Relaxed structures from a DFT study of P on Al's site in Al2O3 (R-3c)

They can include metastable forms and reference structures, such as a clean host or a free molecule. Learned potentials proposed many of the starting structures, and made any amorphous part.

A periodic cell (Al75O114P, charge -3, net moment 1 μB), relaxed in HSE06:
190
Lattice="4.7596 10.9917 -4.3321 7.1393 -9.6178 -4.3321 -11.8989 -1.374 -4.3321" pbc="T T T"
Al 0.01 -0.012 -11.059
Al 0.006 -2.776 -10.586
Al -2.384 1.362 -10.583
Al 2.364 1.412 -10.578
O -3.154 -5.372 -9.813
O -0.949 -4.119 -9.787
O -3.122 -2.847 -9.751
O 1.705 -2.81 -9.846
O 6.222 -0.012 -9.756
O -0.721 -1.27 -9.742
O 4.038 -1.279 -9.748
O -3.304 -0.013 -9.746
O 1.454 0.005 -9.745
O -0.756 1.233 -9.733
O 4.026 1.201 -9.747
O -3.099 2.849 -9.742
O 1.518 2.793 -9.731
O -0.938 4.127 -9.741
O -3.102 5.39 -9.739
Al -4.748 -5.5 -8.912
Al -2.378 -1.378 -8.899
Al 2.373 -1.376 -8.921
Al 7.139 -1.378 -8.907
Al -0.058 2.723 -8.898
Al 4.762 2.691 -8.92
Al -4.763 2.753 -8.904
Al -2.379 6.872 -8.913
Al 0.008 -5.486 -8.725
Al -2.384 -4.116 -8.465
Al 2.403 -4.114 -8.486
Al 2.324 4.025 -8.462
Al -4.736 -8.232 -8.403
Al -4.761 0.004 -8.423
Al -0.002 -0.013 -8.41
Al 4.754 -0.023 -8.427
Al 9.516 -0.014 -8.414
Al -2.385 4.132 -8.422
Al -4.761 8.245 -8.419
O 0.77 -4.056 -7.842
O 0.815 -6.846 -7.749
O -1.559 -5.499 -7.74
O -3.841 -9.629 -7.583
O -6.387 -8.366 -7.555
O -1.66 -8.375 -7.601
O -4.019 -6.752 -7.579
O -6.212 -5.503 -7.585
O 3.327 -5.501 -7.601
O -4.044 -4.22 -7.596
O 5.5 -4.235 -7.578
O -6.406 -2.631 -7.589
O -1.664 -2.611 -7.596
O 3.126 -2.63 -7.599
O 7.869 -2.628 -7.593
O -3.847 -1.364 -7.579
O 0.926 -1.366 -7.582
O 5.684 -1.384 -7.584
O 10.432 -1.351 -7.566
O -6.418 -0.115 -7.596
O -1.659 -0.1 -7.582
O 3.104 -0.114 -7.581
O 7.861 -0.112 -7.578
O 5.484 1.449 -7.588
O -4.022 1.485 -7.594
O 0.707 1.472 -7.551
O 10.26 1.473 -7.577
O -6.206 2.749 -7.607
O -1.471 2.748 -7.58
O 8.092 2.71 -7.565
O 5.559 3.916 -7.591
O -4.005 4.009 -7.573
O 0.702 4.002 -7.572
O -6.415 5.615 -7.608
O -1.642 5.611 -7.582
O 3 5.6 -7.589
O -3.819 6.863 -7.601
O 0.884 6.895 -7.583
O -6.414 8.145 -7.59
O -1.659 8.136 -7.585
O -4.035 9.72 -7.581
O 3.289 2.718 -7.522
Al 4.787 5.531 -7.533
Al 2.311 -6.871 -6.808
Al -2.257 -6.796 -6.763
Al 0.018 -2.848 -6.787
Al 9.544 -2.762 -6.758
Al -7.135 1.403 -6.757
Al -4.781 5.487 -6.769
Al -7.138 -6.87 -6.726
Al 4.758 -2.757 -6.741
Al -4.76 -2.743 -6.742
Al -2.393 1.376 -6.731
Al 2.375 1.369 -6.718
Al 7.12 1.364 -6.732
Al 0.007 5.506 -6.734
Al -2.392 9.618 -6.74
Al 2.381 -9.622 -6.27
Al -4.745 -5.512 -6.276
Al -7.144 -1.362 -6.267
Al 2.371 -1.362 -6.277
Al 7.146 -1.38 -6.263
Al -9.491 2.766 -6.255
Al -4.781 2.762 -6.262
Al 0 2.757 -6.254
Al -2.383 6.863 -6.267
Al 4.747 -5.527 -6.247
Al -2.353 -1.376 -6.249
Al 4.739 2.791 -6.235
Al 7.114 6.849 -6.208
Al 2.43 6.866 -6.219
P 0.223 -5.222 -5.493
O -5.664 1.329 -5.485
O -5.468 4.25 -5.454
O 4.035 -9.746 -5.406
O 1.663 -8.163 -5.431
O 6.457 -8.14 -5.402
O -1.122 -7.184 -5.374
O 3.968 -6.958 -5.403
O 2.026 -5.716 -5.387
O -3.121 -5.608 -5.426
O 6.413 -5.611 -5.412
O -5.496 -4.014 -5.427
O 4.053 -3.998 -5.415
O -0.96 -3.694 -5.371
O -8.048 -2.74 -5.42
O -3.36 -2.711 -5.409
O 1.457 -2.688 -5.412
O 6.22 -2.744 -5.417
O -10.233 -1.474 -5.417
O -5.508 -1.479 -5.416
O 4.034 -1.48 -5.427
O -0.727 -1.357 -5.396
O -7.871 0.101 -5.422
O -3.106 0.114 -5.415
O 1.662 0.13 -5.408
O 6.409 0.101 -5.419
O -10.435 1.387 -5.412
O -0.932 1.408 -5.405
O 3.841 1.366 -5.402
O -7.856 2.623 -5.441
O -3.114 2.633 -5.415
O 1.636 2.635 -5.401
O 6.415 2.619 -5.419
O -0.734 4.239 -5.416
O 4 4.186 -5.377
O -3.277 5.496 -5.423
O 1.443 5.501 -5.416
O 6.276 5.492 -5.377
O -0.734 6.76 -5.418
O 4.003 6.814 -5.366
O 1.642 8.357 -5.399
O 6.435 8.385 -5.39
O 3.843 9.637 -5.401
Al 4.828 -8.287 -4.567
Al -2.486 -4.106 -4.552
Al 2.394 -4.078 -4.564
Al -9.513 0.007 -4.566
Al -4.761 0.008 -4.586
Al 4.76 0 -4.578
Al 0.009 0.062 -4.566
Al -2.378 4.119 -4.568
Al 2.389 4.123 -4.568
Al 4.759 8.243 -4.564
Al 4.76 5.496 -4.264
Al 2.501 -6.927 -4.11
Al -4.787 -2.723 -4.096
Al 4.778 -2.746 -4.096
Al -0.053 -2.633 -4.107
Al -7.139 1.371 -4.131
Al -2.383 1.38 -4.084
Al 2.394 1.381 -4.085
Al 0.005 5.494 -4.09
O 3.148 -2.842 -3.251
O -6.22 -0.017 -3.264
O -4.024 1.251 -3.257
O -1.634 2.86 -3.253
O 0.918 4.119 -3.258
O 3.106 5.376 -3.274
O 3.118 -5.384 -3.209
O -1.675 -2.831 -3.188
O -4.034 -1.255 -3.246
O 0.735 -1.216 -3.234
O -1.46 0.026 -3.222
O 3.303 -0.005 -3.249
O 0.736 1.281 -3.248
O 3.098 2.844 -3.233
O 0.97 -3.934 -3.146
Al -2.384 -1.362 -2.382
Al 2.391 -1.383 -2.4
Al 0.014 2.761 -2.394
Al 0.017 0.002 -1.92

A periodic cell (Al75O114P, charge -2), relaxed in HSE06:
190
Lattice="4.7596 10.9917 -4.3321 7.1393 -9.6178 -4.3321 -11.8989 -1.374 -4.3321" pbc="T T T"
Al -0.024 -0.01 -11.087
Al -0.024 -2.733 -10.59
Al -2.381 1.345 -10.59
Al 2.37 1.367 -10.595
O -3.113 -5.397 -9.752
O -0.908 -4.167 -9.818
O -3.1 -2.877 -9.774
O -0.719 -1.247 -9.774
O -3.321 0 -9.774
O 1.47 0.001 -9.752
O -0.698 1.296 -9.818
O 1.643 -2.86 -9.747
O 4.022 -1.259 -9.748
O 6.195 0.005 -9.742
O 4.021 1.266 -9.748
O 1.652 2.848 -9.747
O -3.105 2.852 -9.747
O -0.927 4.123 -9.746
O -3.125 5.364 -9.741
Al -4.756 -5.493 -8.901
Al -0.001 -5.485 -8.915
Al 2.375 -1.373 -8.901
Al 7.145 -1.373 -8.909
Al -4.758 2.742 -8.901
Al -0.01 2.741 -8.915
Al 4.757 2.746 -8.907
Al -2.421 6.848 -8.904
Al -2.38 -1.375 -8.704
Al 9.519 -0.001 -8.565
Al -2.378 -4.127 -8.462
Al -4.764 0 -8.462
Al 0.003 0.003 -8.462
Al -4.762 -8.246 -8.419
Al 2.371 -4.115 -8.415
Al 4.763 -0.002 -8.419
Al -2.382 4.109 -8.415
Al 2.37 4.084 -8.425
Al -4.766 8.25 -8.418
O -1.566 -2.732 -7.738
O -3.962 -1.401 -7.738
O -1.611 0.009 -7.738
O -3.83 -9.624 -7.594
O -6.416 -8.352 -7.592
O -1.663 -8.352 -7.583
O -4.037 -6.767 -7.578
O 0.725 -6.749 -7.58
O -6.222 -5.506 -7.582
O -1.461 -5.511 -7.593
O 3.301 -5.479 -7.565
O -4.037 -4.253 -7.588
O 0.73 -4.235 -7.581
O 5.493 -4.223 -7.581
O -6.412 -2.638 -7.581
O 3.119 -2.637 -7.582
O 7.864 -2.646 -7.584
O 0.942 -1.371 -7.588
O 5.681 -1.381 -7.592
O 10.445 -1.371 -7.618
O -6.421 -0.102 -7.593
O 3.118 -0.114 -7.578
O 7.87 -0.117 -7.618
O -4.043 1.5 -7.588
O 0.744 1.489 -7.593
O 5.489 1.494 -7.594
O 10.243 1.486 -7.618
O -1.457 2.749 -7.581
O 3.305 2.735 -7.583
O -6.221 2.756 -7.578
O 8.056 2.755 -7.584
O -4.036 4.018 -7.582
O 0.722 4.001 -7.58
O 5.484 4.01 -7.58
O -6.404 5.609 -7.592
O -1.666 5.597 -7.565
O 3.103 5.556 -7.578
O -3.849 6.868 -7.581
O -6.401 8.133 -7.584
O -1.684 8.124 -7.571
O -4.028 9.732 -7.58
O 0.913 6.838 -7.537
Al -4.696 -2.701 -6.785
Al -0.074 -2.717 -6.785
Al 9.523 -2.723 -6.755
Al -2.37 1.294 -6.785
Al 7.159 1.357 -6.755
Al -7.135 -6.885 -6.734
Al -2.388 -6.868 -6.74
Al 2.371 -6.857 -6.723
Al 4.77 -2.738 -6.734
Al -7.133 1.379 -6.74
Al 2.382 1.365 -6.74
Al -4.774 5.499 -6.734
Al -0.008 5.481 -6.722
Al 4.752 5.485 -6.73
Al -2.385 9.629 -6.73
Al -4.775 -5.479 -6.254
Al -0.004 -5.482 -6.271
Al 4.769 -5.494 -6.255
Al -7.124 -1.378 -6.271
Al 2.372 -1.397 -6.254
Al 7.165 -1.362 -6.258
Al -0.011 2.736 -6.271
Al 4.77 2.742 -6.263
Al -9.519 2.758 -6.263
Al -4.737 2.752 -6.254
Al -2.387 6.876 -6.254
Al 7.137 6.86 -6.254
Al 2.398 -9.617 -6.222
Al 2.369 6.884 -6.222
O 6.365 0.12 -5.486
O 4.026 -9.699 -5.427
O 1.642 -8.128 -5.403
O 6.427 -8.117 -5.41
O -0.922 -6.873 -5.421
O 3.839 -6.858 -5.41
O -3.118 -5.65 -5.41
O 1.649 -5.615 -5.41
O 6.419 -5.602 -5.415
O -5.568 -4.047 -5.405
O -0.734 -4.009 -5.421
O 4.056 -4.016 -5.409
O -3.442 -2.98 -5.354
O 1.529 -2.799 -5.405
O -8.066 -2.743 -5.41
O 6.221 -2.742 -5.415
O -10.239 -1.481 -5.403
O -5.484 -1.483 -5.421
O -0.458 -1.491 -5.355
O 4.032 -1.492 -5.414
P -2.38 -1.375 -5.412
O -7.87 0.111 -5.421
O 1.692 0.124 -5.41
O -3.239 0.347 -5.355
O -10.432 1.38 -5.416
O -5.714 1.402 -5.41
O -0.921 1.368 -5.421
O 3.846 1.38 -5.415
O -7.878 2.64 -5.415
O 1.653 2.637 -5.421
O 6.403 2.646 -5.42
O -3.1 2.722 -5.405
O -5.484 4.236 -5.414
O -0.722 4.234 -5.41
O 4.032 4.222 -5.416
O -3.311 5.519 -5.409
O 1.458 5.485 -5.403
O 6.218 5.485 -5.415
O 4.037 6.735 -5.41
O -0.741 6.752 -5.41
O 1.626 8.335 -5.427
O 6.421 8.347 -5.41
O 3.867 9.605 -5.427
Al 4.758 -8.25 -4.577
Al 2.418 -4.148 -4.572
Al -9.518 0.002 -4.575
Al 4.77 -0.006 -4.583
Al 2.382 4.119 -4.575
Al -2.377 4.167 -4.572
Al 4.755 8.247 -4.577
Al -2.366 -4.212 -4.537
Al -4.844 0.032 -4.537
Al 0.071 0.056 -4.537
Al 2.377 -6.879 -4.086
Al -4.824 -2.821 -4.095
Al 0.094 -2.768 -4.095
Al 4.771 -2.745 -4.083
Al -7.167 1.4 -4.093
Al 2.417 1.383 -4.093
Al -2.41 1.465 -4.095
Al 0.009 5.497 -4.086
Al 4.76 5.498 -4.087
O 3.118 2.868 -3.251
O 3.1 5.38 -3.262
O 3.116 -5.395 -3.249
O 0.945 -4.148 -3.239
O -1.575 -2.974 -3.226
O 3.124 -2.869 -3.233
O -4.167 -1.272 -3.226
O 0.76 -1.256 -3.205
O -6.259 0.029 -3.246
O 3.313 -0.003 -3.248
O -1.397 0.122 -3.226
O -4.053 1.285 -3.206
O 0.776 1.283 -3.246
O -1.641 2.891 -3.239
O 0.924 4.117 -3.248
Al -2.38 -1.375 -2.912
Al 2.396 -1.374 -2.39
Al 0.013 2.746 -2.398
Al -0.008 -0.017 -1.89

A periodic cell (Al75O114P, charge -1, net moment 1 μB), relaxed in HSE06:
190
Lattice="4.7596 10.9917 -4.3321 7.1393 -9.6178 -4.3321 -11.8989 -1.374 -4.3321" pbc="T T T"
Al 0 -0.002 -11.069
Al -0.006 -2.747 -10.585
Al -2.379 1.373 -10.585
Al 2.358 1.384 -10.59
O -3.11 -5.386 -9.756
O -0.925 -4.126 -9.756
O -3.108 -2.862 -9.765
O -0.73 -1.255 -9.757
O -3.3 0 -9.756
O 6.211 0.022 -9.756
O -0.926 4.107 -9.755
O 1.641 -2.861 -9.739
O 4.008 -1.255 -9.714
O 1.451 0.003 -9.745
O -0.728 1.264 -9.745
O 4.015 1.271 -9.743
O -3.11 2.854 -9.748
O 1.649 2.858 -9.744
O -3.119 5.371 -9.749
Al -2.348 6.878 -8.955
Al -4.76 -5.485 -8.906
Al -0.009 -5.492 -8.905
Al -2.389 -1.379 -8.906
Al 2.366 -1.372 -8.893
Al 7.139 -1.374 -8.937
Al -4.758 2.738 -8.905
Al -0.002 2.748 -8.905
Al 4.758 2.752 -8.899
Al -4.758 -8.239 -8.426
Al -2.397 -4.111 -8.412
Al 2.376 -4.117 -8.425
Al -4.76 -0.021 -8.412
Al -0.004 -0.001 -8.426
Al 4.754 -0.005 -8.412
Al 9.517 0.007 -8.411
Al -2.382 4.128 -8.43
Al 2.386 4.134 -8.422
Al -4.752 8.233 -8.421
O -3.846 -9.613 -7.578
O -6.41 -8.36 -7.582
O -1.65 -8.352 -7.581
O -4.027 -6.769 -7.586
O 0.723 -6.753 -7.581
O -6.23 -5.538 -7.635
O -1.458 -5.49 -7.582
O 3.304 -5.482 -7.58
O -4.039 -4.247 -7.597
O 0.732 -4.236 -7.583
O 5.49 -4.234 -7.585
O -6.418 -2.622 -7.597
O -1.608 -2.627 -7.635
O 3.105 -2.635 -7.579
O 7.87 -2.633 -7.592
O -3.821 -1.375 -7.597
O 0.926 -1.371 -7.582
O 5.683 -1.377 -7.592
O 10.441 -1.372 -7.585
O -6.44 -0.079 -7.635
O -1.643 -0.103 -7.586
O 3.104 -0.107 -7.574
O 7.865 -0.111 -7.592
O -4.035 1.482 -7.583
O 0.729 1.476 -7.578
O 5.487 1.484 -7.585
O 10.254 1.487 -7.574
O -1.46 2.747 -7.581
O 3.304 2.749 -7.581
O -6.217 2.752 -7.583
O 8.064 2.751 -7.579
O -4.033 4.002 -7.581
O 0.731 3.98 -7.574
O 5.499 4.002 -7.581
O -6.424 5.602 -7.58
O -1.648 5.612 -7.581
O 3.162 5.585 -7.581
O 1.031 6.681 -7.552
O -3.887 6.833 -7.581
O -6.411 8.13 -7.581
O -1.878 8.131 -7.552
O -4.06 9.743 -7.574
Al -7.14 -6.871 -6.745
Al -2.38 -6.865 -6.739
Al 2.377 -6.844 -6.743
Al 0.002 -2.748 -6.745
Al 4.758 -2.747 -6.736
Al 9.519 -2.75 -6.736
Al -7.14 1.375 -6.745
Al -2.384 1.371 -6.739
Al 2.382 1.375 -6.737
Al 7.141 1.375 -6.736
Al -0.014 5.43 -6.709
Al -4.781 5.48 -6.743
Al 4.783 5.486 -6.743
Al -2.43 9.661 -6.71
Al -4.76 -2.748 -6.558
Al 2.402 -9.567 -6.255
Al -4.766 -5.501 -6.283
Al 0 -5.495 -6.258
Al 4.763 -5.491 -6.253
Al -7.141 -1.365 -6.282
Al -2.371 -1.377 -6.283
Al 2.381 -1.372 -6.252
Al 7.139 -1.374 -6.267
Al -9.521 2.748 -6.253
Al -4.76 2.746 -6.258
Al 0.002 2.724 -6.258
Al 4.762 2.743 -6.253
Al 2.414 6.827 -6.254
Al -2.436 6.863 -6.255
Al 7.141 6.87 -6.257
O -5.574 -4.097 -5.542
O -3.184 -2.779 -5.542
O -5.52 -1.368 -5.542
O 4.049 -9.714 -5.382
O 1.65 -8.118 -5.41
O 6.416 -8.128 -5.413
O -0.917 -6.874 -5.419
O 3.841 -6.861 -5.407
O -3.102 -5.625 -5.424
O 1.654 -5.602 -5.417
O 6.417 -5.61 -5.425
O -0.711 -4.013 -5.417
O 4.029 -4.006 -5.424
O -8.081 -2.744 -5.424
O 1.463 -2.747 -5.416
O 6.215 -2.747 -5.432
O -10.248 -1.483 -5.411
O -0.713 -1.481 -5.423
O 4.03 -1.484 -5.423
O -7.88 0.122 -5.423
O -3.096 0.126 -5.424
O 1.65 0.112 -5.413
O 6.412 0.113 -5.432
O -10.441 1.373 -5.413
O -5.688 1.39 -5.417
O -0.92 1.373 -5.411
O 3.832 1.37 -5.425
O -7.872 2.64 -5.416
O -3.107 2.643 -5.42
O 1.652 2.63 -5.413
O 6.415 2.636 -5.425
O -5.494 4.233 -5.417
O -0.729 4.216 -5.41
O 4.037 4.226 -5.408
O -3.314 5.487 -5.409
O 1.462 5.474 -5.383
O 6.22 5.491 -5.417
O -0.745 6.742 -5.424
O 4.044 6.753 -5.409
O 1.673 8.35 -5.424
O 6.404 8.353 -5.42
O 3.854 9.627 -5.41
Al 4.768 -8.233 -4.561
Al -2.4 -4.098 -4.624
Al 2.388 -4.116 -4.573
Al -9.519 0.002 -4.572
Al -4.769 -0.031 -4.623
Al 0.002 -0.001 -4.573
Al 4.768 -0.005 -4.574
Al -2.383 4.119 -4.567
Al 2.384 4.11 -4.561
Al 4.764 8.243 -4.566
Al 2.386 -6.869 -4.093
Al -0.003 -2.752 -4.098
Al 4.778 -2.738 -4.08
Al -7.133 1.373 -4.098
Al -2.393 1.373 -4.09
Al 2.383 1.371 -4.094
Al 0.007 5.494 -4.079
Al 4.758 5.491 -4.093
P -4.757 -2.749 -3.456
O 3.105 -5.386 -3.251
O 3.114 -2.862 -3.25
O 3.291 0.003 -3.254
O 3.104 2.862 -3.25
O 0.93 -4.12 -3.249
O -1.656 -2.859 -3.248
O 0.731 -1.264 -3.249
O -3.915 -1.071 -3.221
O -6.214 -0.006 -3.249
O -1.431 0.018 -3.242
O -4.038 1.321 -3.249
O 0.738 1.268 -3.246
O -1.653 2.861 -3.249
O 0.921 4.117 -3.242
O 3.109 5.381 -3.247
Al -2.314 -1.352 -2.377
Al 2.384 -1.376 -2.406
Al -0.002 2.75 -2.405
Al 0.021 0.014 -1.926

A periodic cell (Al75O114P, charge +2), relaxed in HSE06:
190
Lattice="4.7596 10.9917 -4.3321 7.1393 -9.6178 -4.3321 -11.8989 -1.374 -4.3321" pbc="T T T"
Al 0.002 0.002 -11.071
Al 0.005 -2.748 -10.581
Al -2.378 1.376 -10.592
Al 2.383 1.374 -10.585
O 1.665 -2.86 -9.751
O 4.068 -1.267 -9.784
O 6.231 0.002 -9.762
O -3.105 -5.384 -9.748
O -0.921 -4.12 -9.74
O -3.109 -2.86 -9.74
O -0.725 -1.263 -9.743
O -3.303 0.001 -9.748
O 1.466 -0.001 -9.748
O -0.726 1.262 -9.749
O 4.042 1.262 -9.745
O -3.103 2.864 -9.746
O 1.652 2.867 -9.745
O -0.918 4.14 -9.738
O -3.101 5.389 -9.744
Al -4.756 -5.502 -8.918
Al 0.002 -5.5 -8.905
Al -2.375 -1.37 -8.918
Al 2.387 -1.374 -8.91
Al 7.141 -1.375 -8.9
Al -4.756 2.749 -8.905
Al -0.002 2.748 -8.905
Al 4.745 2.759 -8.888
Al -2.41 6.853 -8.897
Al -4.757 -8.25 -8.423
Al -2.366 -4.128 -8.429
Al 2.375 -4.129 -8.412
Al -4.76 0.013 -8.429
Al 0.006 0.003 -8.423
Al 4.764 0.007 -8.412
Al 9.526 -0.007 -8.412
Al -2.382 4.118 -8.422
Al 2.368 4.116 -8.419
Al -4.757 8.257 -8.419
O 0.777 7.001 -7.704
O -1.462 8.192 -7.704
O -3.825 -9.622 -7.582
O -6.407 -8.354 -7.58
O -1.641 -8.362 -7.577
O -4.023 -6.757 -7.58
O 0.735 -6.765 -7.577
O -1.454 -5.5 -7.578
O 3.303 -5.507 -7.575
O -4.022 -4.236 -7.571
O 0.725 -4.234 -7.577
O 5.486 -4.235 -7.579
O -6.415 -2.642 -7.571
O 3.114 -2.636 -7.589
O 7.868 -2.636 -7.587
O -3.838 -1.367 -7.571
O 0.921 -1.374 -7.58
O 5.684 -1.374 -7.587
O 10.446 -1.377 -7.579
O -1.654 -0.108 -7.58
O 3.112 -0.115 -7.59
O 7.87 -0.114 -7.587
O -4.028 1.489 -7.578
O 0.728 1.496 -7.582
O 5.49 1.489 -7.579
O 10.245 1.484 -7.59
O -6.213 2.743 -7.577
O 8.062 2.743 -7.589
O -1.456 2.757 -7.577
O 3.299 2.752 -7.577
O -4.027 4.017 -7.577
O 0.719 4.037 -7.582
O 5.481 4.015 -7.575
O -6.4 5.611 -7.575
O -1.66 5.631 -7.577
O 3.056 5.634 -7.562
O -3.786 6.903 -7.562
O -6.403 8.133 -7.577
O -4 9.724 -7.582
O -6.203 -5.472 -7.548
O -1.677 -2.638 -7.548
O -6.395 -0.136 -7.548
Al -4.758 -2.749 -6.846
Al -7.135 -6.871 -6.738
Al -2.367 -6.877 -6.74
Al 2.381 -6.865 -6.731
Al 0.001 -2.746 -6.738
Al 4.76 -2.748 -6.739
Al 9.521 -2.75 -6.739
Al -7.14 1.371 -6.738
Al -2.379 1.387 -6.74
Al 2.378 1.373 -6.739
Al 7.142 1.374 -6.739
Al -4.763 5.493 -6.731
Al -0.027 5.498 -6.728
Al 4.765 5.493 -6.731
Al -2.362 9.64 -6.728
Al -4.732 -5.523 -6.272
Al 0.004 -5.496 -6.257
Al -7.174 -1.384 -6.272
Al 2.378 -1.376 -6.259
Al 7.141 -1.375 -6.258
Al -2.368 -1.339 -6.272
Al -9.515 2.745 -6.259
Al -4.76 2.75 -6.257
Al 0 2.749 -6.253
Al 7.139 6.867 -6.257
Al 2.34 -9.571 -6.197
Al 4.759 -5.5 -6.249
Al 4.759 2.75 -6.249
Al -2.399 6.81 -6.197
Al 2.442 6.881 -6.197
O 4.01 -9.759 -5.452
O 1.445 5.529 -5.452
O 1.635 -8.112 -5.4
O 6.408 -8.138 -5.416
O -0.93 -6.858 -5.402
O 3.832 -6.881 -5.419
O -3.112 -5.592 -5.406
O 1.651 -5.605 -5.411
O 6.41 -5.61 -5.411
O -0.735 -4.008 -5.412
O 4.034 -4.012 -5.408
O -5.451 -3.928 -5.353
O -8.044 -2.752 -5.406
O -3.39 -2.758 -5.353
O 1.452 -2.747 -5.414
O 6.22 -2.747 -5.408
O -5.434 -1.559 -5.353
O -10.239 -1.49 -5.413
O -0.745 -1.493 -5.406
O 4.032 -1.489 -5.416
O -7.852 0.099 -5.406
O -3.119 0.099 -5.406
O 1.651 0.112 -5.417
O 6.412 0.109 -5.408
O -10.44 1.372 -5.417
O -5.679 1.365 -5.412
O -0.927 1.369 -5.413
O 3.838 1.375 -5.411
O -7.865 2.629 -5.414
O -3.114 2.621 -5.403
O 1.649 2.642 -5.416
O 6.409 2.634 -5.408
O -5.49 4.23 -5.411
O -0.733 4.241 -5.413
O 4.026 4.244 -5.419
O -3.31 5.47 -5.4
O 6.222 5.494 -5.411
O -0.736 6.767 -5.43
O 4.059 6.762 -5.4
O 1.648 8.343 -5.43
O 6.427 8.356 -5.403
O 3.835 9.608 -5.413
Al 4.759 -8.25 -4.578
Al -2.349 -4.142 -4.565
Al 2.378 -4.121 -4.573
Al -9.515 0.002 -4.573
Al -4.756 0.035 -4.565
Al 0.002 -0.004 -4.573
Al 4.755 0 -4.586
Al -2.381 4.101 -4.556
Al 2.377 4.126 -4.578
Al 4.779 8.251 -4.556
P -4.758 -2.749 -4.194
Al 2.379 -6.862 -4.08
Al 4.75 -2.756 -4.097
Al 0.006 -2.75 -4.09
Al -7.139 1.378 -4.09
Al -2.367 1.365 -4.087
Al 2.375 1.375 -4.09
Al -0.007 5.494 -4.08
Al 4.77 5.493 -4.08
O -4.071 -1.456 -3.372
O 0.925 4.125 -3.258
O 3.107 5.386 -3.257
O 3.113 -5.38 -3.245
O 0.916 -4.124 -3.245
O -1.666 -2.882 -3.245
O 3.106 -2.861 -3.246
O 0.721 -1.267 -3.245
O -6.189 -0.004 -3.245
O -1.475 -0.024 -3.25
O 3.302 -0.007 -3.248
O -4.026 1.201 -3.23
O 0.721 1.254 -3.249
O -1.651 2.853 -3.245
O 3.111 2.856 -3.248
Al -2.367 -1.4 -2.396
Al 2.369 -1.382 -2.408
Al 0.003 2.745 -2.407
Al 0.001 -0.003 -1.921
